Relaxed structures from a DFT study of Ru at the coincidence interface of Cu(111) with Ti-terminated TiN(111)

They can include metastable forms and reference structures, such as a clean host or a free molecule. Learned potentials proposed many of the starting structures, and made any amorphous part.

A periodic cell (Cu83N27RuTi36), relaxed in r2SCAN with the first 30 atoms held:
147
Lattice="7.5849 4.3791 0 -7.5849 4.3791 0 0 0 24.2582" pbc="T T T"
N 0.834 1.48 19.421
N -1.695 2.94 19.379
N 3.362 2.94 19.379
N -4.223 4.399 19.422
N 0.834 4.399 19.422
N 5.89 4.399 19.422
N -1.695 5.859 19.421
N 3.362 5.859 19.421
N 0.834 7.319 19.379
Ti -2.522 1.507 20.564
Ti 2.535 1.507 20.564
Ti -0.041 2.94 20.564
Ti 5.016 2.94 20.564
Ti -2.522 4.372 20.564
Ti 2.535 4.372 20.564
Ti 0.006 5.886 20.564
Ti 2.488 7.319 20.564
Ti 0.006 8.751 20.564
Cu -0.501 0.865 22.843
Cu -4.088 2.943 22.843
Cu -1.695 2.94 22.771
Cu 0.969 2.943 22.843
Cu 3.362 2.94 22.771
Cu -5.552 5.01 22.843
Cu -0.495 5.01 22.843
Cu 4.561 5.01 22.843
Cu -3.029 5.244 22.843
Cu 2.027 5.244 22.843
Cu -1.56 7.322 22.843
Cu 0.834 7.319 22.771
Cu -2.946 2.185 0.652
Cu -0.431 2.237 0.654
Cu 2.11 2.185 0.653
Cu -6.79 4.389 0.653
Cu -4.231 4.397 0.659
Cu -1.734 4.389 0.654
Cu 0.825 4.397 0.658
Cu 3.323 4.389 0.653
Cu 5.881 4.397 0.657
Cu -2.959 6.616 0.653
Cu -0.418 6.565 0.655
Cu 2.097 6.617 0.652
Cu -1.708 1.475 2.718
Cu 0.817 1.475 2.712
Cu -5.507 3.671 2.719
Cu -2.98 3.658 2.72
Cu -0.45 3.67 2.717
Cu 2.076 3.66 2.718
Cu 4.606 3.669 2.719
Cu -4.235 5.855 2.716
Cu -1.712 5.854 2.713
Cu 0.821 5.856 2.718
Cu 3.344 5.854 2.709
Cu -0.452 8.041 2.717
Cu -0.454 0.746 4.779
Cu -4.251 2.933 4.78
Cu -1.716 2.934 4.779
Cu 0.808 2.933 4.781
Cu 3.335 2.932 4.778
Cu -5.509 5.127 4.78
Cu -2.983 5.12 4.776
Cu -0.452 5.123 4.778
Cu 2.073 5.121 4.776
Cu 4.6 5.125 4.777
Cu -1.72 7.313 4.779
Cu 0.807 7.316 4.775
Cu -2.991 2.211 6.833
Cu -6.776 4.394 6.838
Cu -4.254 4.392 6.847
Cu -1.718 4.391 6.836
Cu 3.333 4.389 6.838
Cu 5.861 4.397 6.842
Cu -2.997 6.577 6.832
Cu -0.465 6.583 6.836
Cu 2.058 6.573 6.833
Cu -0.46 2.2 6.851
Cu 2.061 2.209 6.852
Cu 0.804 4.388 6.853
Cu -1.763 1.486 8.903
Cu 0.786 1.459 8.918
Cu -5.515 3.62 8.895
Cu -0.46 3.636 8.919
Cu 4.598 3.639 8.893
Cu -2.971 3.686 8.903
Cu 2.082 3.688 8.923
Cu -4.293 5.859 8.903
Cu -1.748 5.852 8.883
Cu 0.76 5.854 8.908
Cu 3.33 5.856 8.877
Cu -0.449 8.048 8.889
Cu -0.573 0.792 10.959
Cu -4.142 2.923 10.959
Cu -5.576 4.986 10.963
Cu 4.509 5.032 10.968
Cu -0.579 5.057 10.968
Cu -3.078 5.21 10.975
Cu 2.013 5.252 10.958
Cu -1.632 7.301 10.953
Cu -1.745 2.928 11.068
Ru 0.904 2.917 11.145
Cu 3.381 2.933 11.056
Cu 0.785 7.308 11.061
Ti 2.522 1.524 13.246
Ti 2.526 4.356 13.249
Ti -2.52 1.497 13.268
Ti -5.085 2.937 13.261
Ti -0.022 2.938 13.253
Ti 5.024 2.936 13.261
Ti -7.561 4.38 13.258
Ti -2.516 4.378 13.271
Ti 0.022 5.877 13.258
N -0.844 1.46 14.427
N -3.384 2.938 14.418
N -5.895 4.411 14.414
N -0.843 4.416 14.428
N 4.215 4.402 14.417
N 1.689 5.846 14.415
N -3.371 5.853 14.417
N -0.853 7.318 14.405
N 1.676 2.939 14.459
Ti 0.835 1.47 15.645
Ti -1.693 2.94 15.646
Ti -4.22 4.402 15.634
Ti 0.834 4.408 15.644
Ti 5.894 4.391 15.639
Ti -1.689 5.865 15.64
Ti 3.365 5.856 15.636
Ti 0.84 7.318 15.64
Ti 3.382 2.939 15.655
N -0.006 0.018 16.914
N -2.534 1.478 16.911
N 2.522 1.479 16.913
N -5.061 2.939 16.911
N -0.007 2.939 16.915
N 5.05 2.939 16.919
N -2.535 4.4 16.912
N 2.522 4.399 16.913
N -0.006 5.86 16.914
Ti -0.849 1.475 18.186
Ti -3.384 2.939 18.184
Ti 1.672 2.939 18.184
Ti -5.905 4.402 18.185
Ti -0.848 4.403 18.186
Ti 4.208 4.403 18.186
Ti -3.377 5.854 18.185
Ti 1.68 5.855 18.185
Ti -0.857 7.318 18.182

A periodic cell (Cu83N27RuTi36), relaxed in r2SCAN with the first 30 atoms held:
147
Lattice="7.5849 4.3791 0 -7.5849 4.3791 0 0 0 24.2582" pbc="T T T"
N 0.834 1.48 19.421
N -1.695 2.94 19.379
N 3.362 2.94 19.379
N -4.223 4.399 19.422
N 0.834 4.399 19.422
N 5.89 4.399 19.422
N -1.695 5.859 19.421
N 3.362 5.859 19.421
N 0.834 7.319 19.379
Ti -2.522 1.507 20.564
Ti 2.535 1.507 20.564
Ti -0.041 2.94 20.564
Ti 5.016 2.94 20.564
Ti -2.522 4.372 20.564
Ti 2.535 4.372 20.564
Ti 0.006 5.886 20.564
Ti 2.488 7.319 20.564
Ti 0.006 8.751 20.564
Cu -0.501 0.865 22.843
Cu -4.088 2.943 22.843
Cu -1.695 2.94 22.771
Cu 0.969 2.943 22.843
Cu 3.362 2.94 22.771
Cu -5.552 5.01 22.843
Cu -0.495 5.01 22.843
Cu 4.561 5.01 22.843
Cu -3.029 5.244 22.843
Cu 2.027 5.244 22.843
Cu -1.56 7.322 22.843
Cu 0.834 7.319 22.771
Cu -2.936 2.189 0.652
Cu -0.422 2.241 0.652
Cu 2.12 2.188 0.651
Cu -6.78 4.393 0.652
Cu -4.222 4.401 0.656
Cu -1.724 4.393 0.652
Cu 0.834 4.401 0.656
Cu 3.332 4.393 0.652
Cu 5.891 4.401 0.656
Cu -2.949 6.62 0.651
Cu -0.408 6.568 0.652
Cu 2.107 6.62 0.652
Cu -1.689 1.483 2.715
Cu 0.834 1.482 2.708
Cu -5.489 3.676 2.716
Cu -2.962 3.667 2.716
Cu -0.432 3.677 2.715
Cu 2.094 3.667 2.714
Cu 4.624 3.678 2.713
Cu -4.216 5.862 2.713
Cu -1.694 5.861 2.708
Cu 0.839 5.862 2.716
Cu 3.362 5.861 2.709
Cu -0.433 8.047 2.716
Cu -0.429 0.756 4.775
Cu -4.22 2.944 4.776
Cu -1.693 2.945 4.773
Cu 0.833 2.943 4.776
Cu 3.364 2.945 4.771
Cu -5.483 5.136 4.772
Cu -2.956 5.133 4.775
Cu -0.429 5.134 4.774
Cu 2.099 5.132 4.772
Cu 4.628 5.136 4.775
Cu -1.696 7.324 4.773
Cu 0.835 7.325 4.775
Cu -2.955 2.221 6.84
Cu -0.433 2.214 6.839
Cu 2.1 2.223 6.832
Cu -6.745 4.409 6.828
Cu -4.22 4.406 6.843
Cu -1.687 4.402 6.838
Cu 0.838 4.405 6.842
Cu 3.372 4.404 6.833
Cu 5.893 4.405 6.842
Cu -2.96 6.591 6.832
Cu -0.43 6.596 6.828
Cu 2.102 6.592 6.829
Cu -1.713 1.494 8.909
Cu 0.839 1.49 8.882
Cu 4.637 3.643 8.9
Cu -5.486 3.655 8.888
Cu -2.937 3.692 8.908
Cu -0.423 3.653 8.908
Cu 2.127 3.699 8.9
Cu -4.25 5.876 8.899
Cu -1.692 5.867 8.882
Cu 0.822 5.879 8.887
Cu 3.367 5.865 8.884
Cu -0.406 8.063 8.887
Cu -0.442 0.796 10.937
Cu -4.174 2.949 10.939
Cu 4.569 5.03 10.95
Cu -0.446 5.1 10.934
Cu 0.963 2.946 10.952
Cu -5.538 5.045 10.963
Cu -3.009 5.245 10.951
Cu 2.055 5.233 10.968
Cu -1.579 7.324 10.967
Cu 3.367 2.946 11.066
Cu 0.84 7.325 11.062
Ru -1.689 2.946 11.266
Ti -2.509 1.528 13.236
Ti -0.064 2.933 13.236
Ti -2.504 4.349 13.235
Ti 2.539 1.509 13.271
Ti 5.014 2.935 13.271
Ti 2.54 4.364 13.271
Ti 0.01 5.888 13.266
Ti 2.485 7.313 13.266
Ti 0.012 8.744 13.266
N -0.846 1.468 14.43
N -3.39 2.938 14.43
N 1.672 2.936 14.421
N -5.901 4.407 14.42
N -0.844 4.407 14.429
N 4.21 4.402 14.42
N 1.684 5.846 14.422
N -3.375 5.852 14.421
N -0.863 7.316 14.423
Ti 0.841 1.48 15.641
Ti -4.222 4.404 15.64
Ti 0.841 4.396 15.64
Ti 5.887 4.394 15.641
Ti -1.697 5.861 15.642
Ti 3.363 5.851 15.642
Ti 0.836 7.317 15.649
Ti -1.693 2.939 15.651
Ti 3.364 2.939 15.652
N -0.009 0.02 16.913
N -2.537 1.478 16.915
N 2.52 1.478 16.916
N -5.063 2.938 16.912
N -0.007 2.938 16.915
N 5.049 2.938 16.916
N -2.537 4.399 16.915
N 2.519 4.399 16.916
N -0.008 5.856 16.912
Ti -0.85 1.475 18.185
Ti -3.385 2.938 18.184
Ti 1.671 2.939 18.186
Ti -5.906 4.403 18.186
Ti -0.849 4.403 18.185
Ti 4.207 4.402 18.186
Ti -3.378 5.854 18.187
Ti 1.678 5.854 18.186
Ti -0.857 7.318 18.184

A periodic cell (Cu83N27RuTi36), relaxed in r2SCAN with the first 30 atoms held:
147
Lattice="7.5849 4.3791 0 -7.5849 4.3791 0 0 0 24.2582" pbc="T T T"
N 0.834 1.48 19.421
N -1.695 2.94 19.379
N 3.362 2.94 19.379
N -4.223 4.399 19.422
N 0.834 4.399 19.422
N 5.89 4.399 19.422
N -1.695 5.859 19.421
N 3.362 5.859 19.421
N 0.834 7.319 19.379
Ti -2.522 1.507 20.564
Ti 2.535 1.507 20.564
Ti -0.041 2.94 20.564
Ti 5.016 2.94 20.564
Ti -2.522 4.372 20.564
Ti 2.535 4.372 20.564
Ti 0.006 5.886 20.564
Ti 2.488 7.319 20.564
Ti 0.006 8.751 20.564
Cu -0.501 0.865 22.843
Cu -4.088 2.943 22.843
Cu -1.695 2.94 22.771
Cu 0.969 2.943 22.843
Cu 3.362 2.94 22.771
Cu -5.552 5.01 22.843
Cu -0.495 5.01 22.843
Cu 4.561 5.01 22.843
Cu -3.029 5.244 22.843
Cu 2.027 5.244 22.843
Cu -1.56 7.322 22.843
Cu 0.834 7.319 22.771
Cu -2.935 2.187 0.652
Cu -0.421 2.24 0.651
Cu 2.123 2.188 0.651
Cu -6.779 4.39 0.651
Cu -4.221 4.4 0.656
Cu -1.722 4.392 0.653
Cu 0.836 4.398 0.656
Cu 3.334 4.391 0.653
Cu 5.894 4.4 0.656
Cu -2.948 6.618 0.654
Cu -0.407 6.567 0.653
Cu 2.11 6.619 0.652
Cu -1.686 1.481 2.716
Cu 0.838 1.478 2.703
Cu -5.486 3.672 2.715
Cu -2.961 3.665 2.714
Cu -0.43 3.674 2.715
Cu 2.1 3.664 2.716
Cu 4.631 3.676 2.714
Cu -4.213 5.86 2.715
Cu -1.69 5.857 2.714
Cu 0.844 5.856 2.713
Cu 3.366 5.858 2.713
Cu -0.429 8.042 2.717
Cu -0.422 0.751 4.769
Cu -4.219 2.942 4.78
Cu -1.692 2.945 4.772
Cu 0.841 2.941 4.768
Cu 3.376 2.944 4.771
Cu -5.478 5.131 4.767
Cu -2.954 5.132 4.779
Cu -0.421 5.128 4.778
Cu 2.108 5.126 4.779
Cu 4.638 5.134 4.779
Cu -1.684 7.322 4.779
Cu 0.842 7.314 4.771
Cu -2.956 2.22 6.839
Cu -0.433 2.214 6.819
Cu 2.118 2.222 6.818
Cu -6.736 4.386 6.818
Cu -4.216 4.403 6.846
Cu -1.685 4.403 6.837
Cu 0.845 4.397 6.846
Cu 3.384 4.403 6.839
Cu 5.904 4.404 6.848
Cu -2.944 6.589 6.837
Cu -0.421 6.588 6.837
Cu 2.106 6.579 6.838
Cu -1.728 1.49 8.91
Ru 0.844 1.479 8.904
Cu -5.463 3.625 8.908
Cu 4.642 3.643 8.908
Cu -2.93 3.687 8.909
Cu -0.43 3.67 8.904
Cu 2.137 3.703 8.91
Cu -4.207 5.868 8.905
Cu -1.684 5.859 8.897
Cu 0.82 5.867 8.908
Cu 3.373 5.859 8.898
Cu -0.416 8.04 8.906
Cu -0.503 0.857 10.994
Cu -4.08 2.925 10.981
Cu 0.981 2.96 10.996
Cu -5.518 4.998 10.99
Cu -0.482 5.029 10.971
Cu 4.564 5.019 10.977
Cu -2.995 5.236 10.973
Cu 2.056 5.251 10.979
Cu -1.565 7.311 10.977
Cu -1.679 2.947 11.064
Cu 3.377 2.931 11.066
Cu 0.836 7.319 11.065
Ti -2.519 1.506 13.267
Ti 2.534 1.509 13.266
Ti -0.04 2.933 13.267
Ti 5.016 2.938 13.258
Ti -2.519 4.366 13.257
Ti 2.537 4.367 13.268
Ti 0.011 5.886 13.257
Ti 2.489 7.316 13.268
Ti 0.013 8.748 13.267
N -0.846 1.467 14.428
N -3.389 2.938 14.422
N 1.666 2.939 14.428
N -5.899 4.407 14.427
N -0.845 4.405 14.418
N 4.212 4.406 14.42
N -3.375 5.849 14.418
N 1.682 5.847 14.421
N -0.859 7.317 14.419
Ti 0.836 1.479 15.643
Ti -1.695 2.939 15.648
Ti 3.365 2.94 15.648
Ti -4.219 4.398 15.64
Ti 0.834 4.4 15.64
Ti 5.891 4.396 15.64
Ti -1.693 5.858 15.637
Ti 3.364 5.857 15.641
Ti 0.836 7.316 15.648
N -0.009 0.019 16.915
N -2.536 1.479 16.914
N 2.521 1.479 16.914
N -5.065 2.939 16.914
N -0.009 2.939 16.914
N 5.048 2.938 16.913
N -2.536 4.398 16.913
N 2.519 4.398 16.914
N -0.009 5.858 16.913
Ti -0.849 1.475 18.186
Ti -3.385 2.939 18.186
Ti 1.671 2.939 18.185
Ti -5.906 4.403 18.185
Ti -0.85 4.404 18.184
Ti 4.207 4.403 18.186
Ti -3.377 5.854 18.185
Ti 1.679 5.853 18.186
Ti -0.857 7.317 18.185

A periodic cell (Cu83N27RuTi36), relaxed in r2SCAN with the first 30 atoms held:
147
Lattice="7.5849 4.3791 0 -7.5849 4.3791 0 0 0 24.2582" pbc="T T T"
N 0.834 1.48 19.421
N -1.695 2.94 19.379
N 3.362 2.94 19.379
N -4.223 4.399 19.422
N 0.834 4.399 19.422
N 5.89 4.399 19.422
N -1.695 5.859 19.421
N 3.362 5.859 19.421
N 0.834 7.319 19.379
Ti -2.522 1.507 20.564
Ti 2.535 1.507 20.564
Ti -0.041 2.94 20.564
Ti 5.016 2.94 20.564
Ti -2.522 4.372 20.564
Ti 2.535 4.372 20.564
Ti 0.006 5.886 20.564
Ti 2.488 7.319 20.564
Ti 0.006 8.751 20.564
Cu -0.501 0.865 22.843
Cu -4.088 2.943 22.843
Cu -1.695 2.94 22.771
Cu 0.969 2.943 22.843
Cu 3.362 2.94 22.771
Cu -5.552 5.01 22.843
Cu -0.495 5.01 22.843
Cu 4.561 5.01 22.843
Cu -3.029 5.244 22.843
Cu 2.027 5.244 22.843
Cu -1.56 7.322 22.843
Cu 0.834 7.319 22.771
Cu -1.74 4.395 0.65
Cu -2.95 2.191 0.652
Cu -0.436 2.242 0.65
Cu 2.104 2.191 0.652
Cu -6.795 4.394 0.651
Cu -4.237 4.402 0.657
Cu 0.821 4.403 0.655
Cu 3.318 4.394 0.651
Cu 5.876 4.403 0.657
Cu -2.964 6.623 0.651
Cu -0.423 6.569 0.652
Cu 2.092 6.622 0.652
Cu -1.716 1.485 2.715
Cu 0.806 1.483 2.706
Cu -5.517 3.68 2.718
Cu -2.99 3.671 2.715
Cu -0.46 3.68 2.708
Cu 2.068 3.671 2.714
Cu 4.597 3.68 2.718
Cu -4.247 5.867 2.712
Cu -1.723 5.864 2.707
Cu 0.813 5.865 2.714
Cu 3.337 5.865 2.706
Cu -0.461 8.047 2.713
Cu -0.466 0.753 4.77
Cu -1.733 2.95 4.768
Cu 0.795 2.95 4.766
Cu -4.259 2.951 4.778
Cu 3.322 2.953 4.776
Cu -5.526 5.143 4.774
Cu -3.001 5.142 4.769
Cu -0.468 5.141 4.765
Cu 2.067 5.141 4.77
Cu 4.593 5.143 4.776
Cu -1.733 7.326 4.777
Cu 0.797 7.324 4.777
Cu -3.011 2.228 6.838
Cu -0.483 2.203 6.814
Cu 2.042 2.231 6.837
Cu -6.794 4.406 6.832
Cu -4.28 4.418 6.842
Cu -1.751 4.42 6.813
Cu 0.796 4.422 6.819
Cu 3.324 4.415 6.836
Cu 5.841 4.406 6.842
Cu -3.017 6.6 6.837
Cu -0.483 6.604 6.839
Cu 2.05 6.601 6.839
Cu -1.794 1.481 8.905
Cu 0.783 1.465 8.893
Cu -5.543 3.656 8.906
Cu -3.026 3.704 8.897
Ru -0.486 3.664 8.902
Cu 2.076 3.705 8.903
Cu 4.569 3.661 8.905
Cu -4.314 5.883 8.907
Cu -1.772 5.89 8.898
Cu 0.753 5.9 8.912
Cu 3.296 5.868 8.899
Cu -0.468 8.082 8.902
Cu -0.554 0.864 10.982
Cu -4.162 2.942 10.957
Cu 0.909 2.939 10.969
Cu -5.623 5.029 10.982
Cu 4.484 5.042 10.985
Cu -0.598 5.062 11.017
Cu -3.096 5.236 10.979
Cu 1.958 5.232 10.984
Cu -1.636 7.343 10.956
Cu -1.752 2.946 11.07
Cu 3.314 2.95 11.067
Cu 0.776 7.324 11.072
Ti -2.511 1.499 13.274
Ti 2.544 1.503 13.263
Ti -0.039 2.936 13.252
Ti 5.021 2.931 13.26
Ti -7.567 4.369 13.263
Ti -2.506 4.37 13.265
Ti 2.549 4.37 13.268
Ti 0.022 5.883 13.286
Ti 2.493 7.311 13.258
N -0.838 1.468 14.423
N -3.383 2.936 14.421
N 1.673 2.936 14.42
N -5.895 4.404 14.42
N -0.837 4.405 14.427
N 4.219 4.402 14.425
N -3.367 5.845 14.423
N 1.695 5.847 14.43
N -0.856 7.316 14.422
Ti 0.84 1.477 15.639
Ti -1.686 2.94 15.648
Ti 3.371 2.937 15.648
Ti -4.217 4.397 15.639
Ti 0.841 4.394 15.642
Ti 5.897 4.395 15.642
Ti -1.689 5.857 15.644
Ti 3.369 5.856 15.645
Ti 0.841 7.319 15.651
N -0.005 0.019 16.915
N -2.532 1.478 16.915
N 2.523 1.478 16.913
N -5.061 2.938 16.915
N -0.005 2.937 16.914
N 5.051 2.938 16.915
N -2.534 4.397 16.915
N 2.524 4.397 16.915
N -0.004 5.857 16.916
Ti -0.848 1.475 18.185
Ti -3.383 2.939 18.186
Ti 1.673 2.938 18.185
Ti -5.905 4.402 18.186
Ti -0.848 4.402 18.186
Ti 4.208 4.402 18.186
Ti -3.377 5.854 18.186
Ti 1.68 5.854 18.186
Ti -0.856 7.318 18.186

A periodic cell (Cu84N27RuTi36), relaxed in r2SCAN with the first 30 atoms held:
148
Lattice="7.5849 4.3791 0 -7.5849 4.3791 0 0 0 24.2582" pbc="T T T"
N 0.834 1.48 19.421
N -1.695 2.94 19.379
N 3.362 2.94 19.379
N -4.223 4.399 19.422
N 0.834 4.399 19.422
N 5.89 4.399 19.422
N -1.695 5.859 19.421
N 3.362 5.859 19.421
N 0.834 7.319 19.379
Ti -2.522 1.507 20.564
Ti 2.535 1.507 20.564
Ti -0.041 2.94 20.564
Ti 5.016 2.94 20.564
Ti -2.522 4.372 20.564
Ti 2.535 4.372 20.564
Ti 0.006 5.886 20.564
Ti 2.488 7.319 20.564
Ti 0.006 8.751 20.564
Cu -0.501 0.865 22.843
Cu -4.088 2.943 22.843
Cu -1.695 2.94 22.771
Cu 0.969 2.943 22.843
Cu 3.362 2.94 22.771
Cu -5.552 5.01 22.843
Cu -0.495 5.01 22.843
Cu 4.561 5.01 22.843
Cu -3.029 5.244 22.843
Cu 2.027 5.244 22.843
Cu -1.56 7.322 22.843
Cu 0.834 7.319 22.771
Cu -2.934 2.185 0.638
Cu -0.421 2.239 0.636
Cu 2.119 2.185 0.637
Cu -6.783 4.388 0.638
Cu -4.223 4.398 0.639
Cu -1.725 4.39 0.637
Cu 0.835 4.399 0.642
Cu 3.331 4.39 0.636
Cu 5.89 4.397 0.642
Cu -2.95 6.619 0.638
Cu -0.407 6.564 0.637
Cu 2.107 6.618 0.637
Cu -1.688 1.476 2.691
Cu 0.831 1.473 2.682
Cu -5.49 3.67 2.688
Cu -2.963 3.664 2.685
Cu -0.432 3.672 2.684
Cu 2.094 3.662 2.688
Cu 4.621 3.674 2.691
Cu -4.221 5.856 2.686
Cu -1.697 5.857 2.682
Cu 0.839 5.858 2.69
Cu 3.364 5.856 2.679
Cu -0.436 8.039 2.691
Cu -0.43 0.737 4.745
Cu -4.219 2.937 4.733
Cu -1.695 2.938 4.725
Cu 0.833 2.931 4.728
Cu 3.359 2.934 4.734
Cu -5.49 5.12 4.736
Cu -2.966 5.129 4.733
Cu -0.434 5.127 4.728
Cu 2.104 5.129 4.731
Cu 4.629 5.129 4.741
Cu -1.702 7.317 4.742
Cu 0.834 7.317 4.738
Cu -2.955 2.215 6.788
Cu -0.439 2.203 6.768
Cu 2.099 2.187 6.778
Cu -6.742 4.395 6.808
Cu -4.226 4.395 6.801
Cu -1.716 4.403 6.763
Cu 0.839 4.396 6.755
Cu 3.376 4.385 6.777
Cu 5.889 4.391 6.812
Cu -2.966 6.583 6.798
Cu -0.428 6.594 6.774
Cu 2.116 6.601 6.78
Cu -1.753 1.483 8.844
Cu 0.784 1.52 8.827
Cu 2.105 3.618 8.77
Cu -0.484 3.702 8.75
Cu 3.363 5.808 8.81
Cu -1.66 5.869 8.811
Cu 0.879 5.875 8.768
Cu 4.647 3.602 8.886
Cu -5.472 3.698 8.908
Cu -2.989 3.662 8.873
Cu -4.208 5.825 8.879
Cu -0.381 8.082 8.855
Cu 0.597 3.082 10.785
Cu 2.153 4.883 10.818
Cu -0.248 5.306 10.81
Cu 2.9 2.569 11.007
Cu -1.788 3.58 11.017
Cu 1.433 7.053 11.005
Cu -1.197 1.332 11.144
Cu -3.677 2.135 11.081
Cu -4.159 4.389 11.053
Cu -2.518 6.018 11.086
Cu -0.869 7.672 11.147
Cu 4.509 4.252 11.186
Ru 1.134 0.708 11.251
Ti -0.017 2.911 13.241
Ti -0.011 5.878 13.25
Ti 0.018 0.034 13.281
Ti -2.547 1.488 13.322
Ti 5.048 2.934 13.325
Ti -5.056 2.961 13.287
Ti -2.55 4.404 13.289
Ti 2.551 4.399 13.258
Ti -5.078 5.823 13.253
N 1.676 2.937 14.406
N -0.846 4.4 14.402
N 1.679 5.859 14.408
N -0.849 1.485 14.454
N -3.378 2.95 14.453
N -5.9 4.397 14.484
N 4.203 4.399 14.457
N -3.374 5.852 14.455
N -0.849 7.305 14.452
Ti 0.836 4.402 15.627
Ti 0.833 1.49 15.656
Ti -1.688 2.949 15.66
Ti 3.357 2.939 15.655
Ti -4.208 4.399 15.672
Ti 5.894 4.396 15.661
Ti -1.682 5.849 15.656
Ti 3.36 5.858 15.655
Ti 0.83 7.301 15.661
N -0.006 0.018 16.924
N -2.535 1.481 16.924
N 2.52 1.482 16.926
N -5.067 2.939 16.926
N -0.005 2.944 16.919
N 5.047 2.936 16.922
N -2.535 4.397 16.931
N 2.517 4.397 16.917
N -0.004 5.853 16.922
Ti -0.849 1.475 18.192
Ti -3.384 2.938 18.193
Ti 1.671 2.94 18.189
Ti -5.907 4.403 18.19
Ti -0.848 4.403 18.187
Ti 4.206 4.403 18.191
Ti -3.377 5.854 18.193
Ti 1.678 5.851 18.188
Ti -0.856 7.317 18.191

A periodic cell (Cu84N27RuTi36), relaxed in r2SCAN with the first 30 atoms held:
148
Lattice="7.5849 4.3791 0 -7.5849 4.3791 0 0 0 24.2582" pbc="T T T"
N 0.834 1.48 19.421
N -1.695 2.94 19.379
N 3.362 2.94 19.379
N -4.223 4.399 19.422
N 0.834 4.399 19.422
N 5.89 4.399 19.422
N -1.695 5.859 19.421
N 3.362 5.859 19.421
N 0.834 7.319 19.379
Ti -2.522 1.507 20.564
Ti 2.535 1.507 20.564
Ti -0.041 2.94 20.564
Ti 5.016 2.94 20.564
Ti -2.522 4.372 20.564
Ti 2.535 4.372 20.564
Ti 0.006 5.886 20.564
Ti 2.488 7.319 20.564
Ti 0.006 8.751 20.564
Cu -0.501 0.865 22.843
Cu -4.088 2.943 22.843
Cu -1.695 2.94 22.771
Cu 0.969 2.943 22.843
Cu 3.362 2.94 22.771
Cu -5.552 5.01 22.843
Cu -0.495 5.01 22.843
Cu 4.561 5.01 22.843
Cu -3.029 5.244 22.843
Cu 2.027 5.244 22.843
Cu -1.56 7.322 22.843
Cu 0.834 7.319 22.771
Cu -2.941 2.167 0.636
Cu -0.426 2.222 0.641
Cu 2.114 2.168 0.641
Cu -6.787 4.373 0.639
Cu -4.228 4.381 0.642
Cu -1.728 4.37 0.64
Cu 0.83 4.381 0.644
Cu 3.325 4.37 0.638
Cu 5.885 4.379 0.643
Cu -0.412 6.547 0.638
Cu -2.954 6.599 0.64
Cu 2.102 6.602 0.642
Cu -1.7 1.442 2.688
Cu 0.82 1.445 2.689
Cu -5.501 3.641 2.691
Cu -2.972 3.626 2.688
Cu -0.439 3.64 2.695
Cu 2.082 3.628 2.698
Cu 4.611 3.634 2.69
Cu -4.229 5.822 2.69
Cu -1.702 5.82 2.686
Cu 0.83 5.825 2.695
Cu 3.351 5.819 2.681
Cu -0.445 8.008 2.691
Cu -0.45 0.698 4.745
Cu -4.24 2.885 4.729
Cu -1.706 2.886 4.731
Cu 3.344 2.881 4.74
Cu -5.508 5.082 4.74
Cu -2.972 5.076 4.733
Cu -0.437 5.079 4.747
Cu 2.086 5.076 4.749
Cu 4.611 5.067 4.73
Cu -1.708 7.265 4.737
Cu 0.819 7.273 4.74
Cu 0.817 2.888 4.758
Cu -2.975 2.117 6.752
Cu -0.453 2.135 6.81
Cu 2.083 2.15 6.808
Cu -6.784 4.345 6.797
Cu -4.249 4.338 6.771
Cu -1.704 4.323 6.77
Cu 0.818 4.334 6.825
Cu 3.35 4.319 6.79
Cu 5.868 4.325 6.803
Cu -2.972 6.527 6.786
Cu -0.444 6.533 6.791
Cu 2.068 6.528 6.787
Cu -2.989 3.514 8.734
Cu -5.552 3.615 8.805
Cu -1.708 5.737 8.791
Cu -4.209 5.796 8.832
Cu 3.304 5.779 8.79
Cu -1.716 1.361 8.88
Cu 0.872 1.427 8.86
Cu -0.451 3.528 8.866
Cu 2.12 3.635 8.877
Cu 4.627 3.599 8.895
Cu 0.749 5.799 8.878
Cu -0.483 7.977 8.875
Cu -2.878 4.758 10.732
Cu -4.44 2.842 10.791
Cu -2.168 2.488 11.007
Cu 3.95 2.612 11.044
Cu 0.664 7.742 11.016
Cu -0.056 1.548 11.057
Cu 5.905 4.305 11.085
Cu 3.705 4.942 11.053
Ru -5.295 5.121 11.123
Cu -1.236 6.409 11.086
Cu 1.648 3.184 11.171
Cu -0.528 4.193 11.152
Cu 1.433 5.546 11.158
Ti -5.092 2.963 13.229
Ti -2.523 4.398 13.226
Ti 0.008 0.029 13.275
Ti -2.525 1.459 13.276
Ti 2.524 1.508 13.289
Ti -0.009 2.934 13.303
Ti 5.076 2.96 13.294
Ti 2.531 4.402 13.309
Ti 0 5.868 13.294
N -0.849 1.479 14.441
N -3.384 2.943 14.393
N -0.852 4.404 14.431
N -3.358 5.859 14.424
N 1.682 5.868 14.44
N -0.839 7.327 14.445
N 1.671 2.958 14.469
N -5.903 4.407 14.456
N 4.215 4.402 14.452
Ti -1.699 2.946 15.645
Ti -4.205 4.4 15.636
Ti 3.365 5.873 15.643
Ti 0.833 1.493 15.663
Ti 3.369 2.945 15.665
Ti 0.833 4.409 15.66
Ti 5.899 4.405 15.658
Ti -1.686 5.858 15.651
Ti 0.838 7.317 15.664
N -0.005 0.022 16.925
N -2.536 1.485 16.921
N 2.525 1.48 16.922
N -5.06 2.945 16.918
N -0.012 2.943 16.923
N 5.052 2.94 16.924
N -2.536 4.401 16.917
N 2.523 4.405 16.922
N -0.007 5.866 16.928
Ti -0.85 1.477 18.192
Ti -3.384 2.941 18.187
Ti 1.673 2.941 18.192
Ti -5.904 4.405 18.187
Ti -0.849 4.405 18.186
Ti 4.208 4.405 18.19
Ti -3.377 5.855 18.189
Ti 1.68 5.856 18.191
Ti -0.857 7.319 18.193
